Relaxed structures from a DFT study of SiBr3 adsorbed on Si-terminated HfSi(210) (axes b < c < a)

They can include metastable forms and reference structures, such as a clean host or a free molecule. Learned potentials proposed many of the starting structures, and made any amorphous part.

A slab (Br3Hf24Si25), relaxed in rev-vdW-DF2 with the first 20 atoms held:
52
Lattice="11.48 0 0 -4.7718 9.3161 0 0 0 22.5" pbc="T T F"
Si 0.788 1.233 6
Si 4.815 4.577 6
Si -1.598 5.891 6
Si 2.429 9.235 6
Hf 9.566 1.217 6.156
Hf 3.223 2.393 6.156
Hf 7.18 5.875 6.156
Hf 0.837 7.051 6.156
Hf 6.514 2.595 6.669
Hf 0.172 3.771 6.669
Hf 4.129 7.253 6.669
Hf -2.214 8.428 6.669
Si 4.923 0.411 6.825
Si 8.95 3.754 6.825
Si 2.537 5.069 6.825
Si 6.564 8.412 6.825
Si 2.329 3.303 8.543
Si 7.395 4.618 8.543
Si -0.057 7.961 8.543
Si 5.009 9.276 8.543
Hf 4.693 4.623 8.745
Hf 0.739 1.115 8.751
Hf -1.649 5.769 8.758
Hf 2.305 9.27 8.762
Hf 4.029 1.339 9.218
Hf 9.186 2.476 9.238
Hf 1.649 6.006 9.247
Hf 6.792 7.144 9.245
Si -2.314 8.421 9.345
Si 6.463 2.521 9.393
Si 0.075 3.77 9.351
Si 4.074 7.185 9.412
Si 4.925 3.314 11.231
Hf 2.231 3.355 11.171
Hf 7.372 4.536 11.199
Hf -0.143 8.026 11.179
Hf 4.991 9.215 11.19
Si -0.137 2.095 11.332
Si -2.526 6.759 11.348
Si 2.571 7.998 11.377
Hf 1.589 0.104 11.616
Hf -0.798 4.762 11.637
Hf 6.733 1.273 11.787
Hf 4.371 5.874 11.804
Si 3.953 1.233 12.016
Si 9.087 2.545 12.021
Si 6.677 7.256 12.02
Si 1.583 5.882 12.06
Si 6.892 4.306 13.768
Br 4.624 5.126 14.44
Br 6.486 1.949 14.487
Br 8.087 5.055 15.555

A slab (Br3Hf24Si25), relaxed in rev-vdW-DF2 with the first 20 atoms held:
52
Lattice="11.48 0 0 -4.7718 9.3161 0 0 0 22.5" pbc="T T F"
Si 0.788 1.233 6
Si 4.815 4.577 6
Si -1.598 5.891 6
Si 2.429 9.235 6
Hf 9.566 1.217 6.156
Hf 3.223 2.393 6.156
Hf 7.18 5.875 6.156
Hf 0.837 7.051 6.156
Hf 6.514 2.595 6.669
Hf 0.172 3.771 6.669
Hf 4.129 7.253 6.669
Hf -2.214 8.428 6.669
Si 4.923 0.411 6.825
Si 8.95 3.754 6.825
Si 2.537 5.069 6.825
Si 6.564 8.412 6.825
Si 2.329 3.303 8.543
Si 7.395 4.618 8.543
Si -0.057 7.961 8.543
Si 5.009 9.276 8.543
Hf 4.693 4.624 8.745
Hf 0.739 1.115 8.751
Hf -1.649 5.769 8.758
Hf 2.305 9.271 8.762
Hf 4.029 1.339 9.217
Hf 9.186 2.476 9.238
Hf 1.649 6.007 9.246
Hf 6.791 7.144 9.245
Si -2.314 8.422 9.345
Si 6.463 2.522 9.394
Si 0.075 3.771 9.351
Si 4.074 7.186 9.411
Si 4.925 3.314 11.231
Hf 2.232 3.356 11.171
Hf 7.372 4.537 11.2
Hf -0.142 8.026 11.178
Hf 4.991 9.216 11.19
Si -0.136 2.096 11.332
Si -2.526 6.76 11.348
Si 2.571 8 11.378
Hf 1.589 0.105 11.616
Hf -0.797 4.763 11.636
Hf 6.733 1.274 11.787
Hf 4.373 5.876 11.801
Si 3.955 1.232 12.017
Si 9.088 2.546 12.022
Si 6.677 7.258 12.019
Si 1.584 5.881 12.058
Si 6.888 4.315 13.77
Br 4.622 5.122 14.44
Br 6.491 1.95 14.487
Br 8.075 5.079 15.555

A slab (Br3Hf24Si25), relaxed in rev-vdW-DF2 with the first 20 atoms held:
52
Lattice="11.48 0 0 -4.7718 9.3161 0 0 0 22.5" pbc="T T F"
Si 0.788 1.233 6
Si 4.815 4.577 6
Si -1.598 5.891 6
Si 2.429 9.235 6
Hf 9.566 1.217 6.156
Hf 3.223 2.393 6.156
Hf 7.18 5.875 6.156
Hf 0.837 7.051 6.156
Hf 6.514 2.595 6.669
Hf 0.172 3.771 6.669
Hf 4.129 7.253 6.669
Hf -2.214 8.428 6.669
Si 4.923 0.411 6.825
Si 8.95 3.754 6.825
Si 2.537 5.069 6.825
Si 6.564 8.412 6.825
Si 2.329 3.303 8.543
Si 7.395 4.618 8.543
Si -0.057 7.961 8.543
Si 5.009 9.276 8.543
Hf 4.69 4.621 8.737
Hf 2.308 9.27 8.749
Hf 0.737 1.11 8.757
Hf -1.645 5.772 8.761
Hf 4.024 1.344 9.223
Hf 9.188 2.487 9.238
Hf 1.646 5.997 9.231
Hf 6.788 7.148 9.244
Si 6.459 2.524 9.338
Si 0.08 3.761 9.344
Si 4.072 7.182 9.409
Si -2.316 8.433 9.389
Hf 2.25 3.352 11.173
Hf 7.404 4.52 11.157
Hf -0.129 8.007 11.171
Si -0.136 2.074 11.339
Si 4.972 3.316 11.276
Si -2.488 6.735 11.331
Si 2.56 7.961 11.317
Hf 4.973 9.183 11.296
Hf 6.758 1.241 11.609
Hf -0.792 4.739 11.619
Hf 1.629 0.105 11.795
Hf 4.324 5.847 11.813
Si 4.049 1.23 12.023
Si 9.046 2.585 12.009
Si 1.554 5.873 12.031
Si 6.694 7.116 11.97
Br 4.703 9.281 14.167
Si 6.412 7.586 14.335
Br 1.626 0.121 14.436
Br 4.404 5.611 14.41
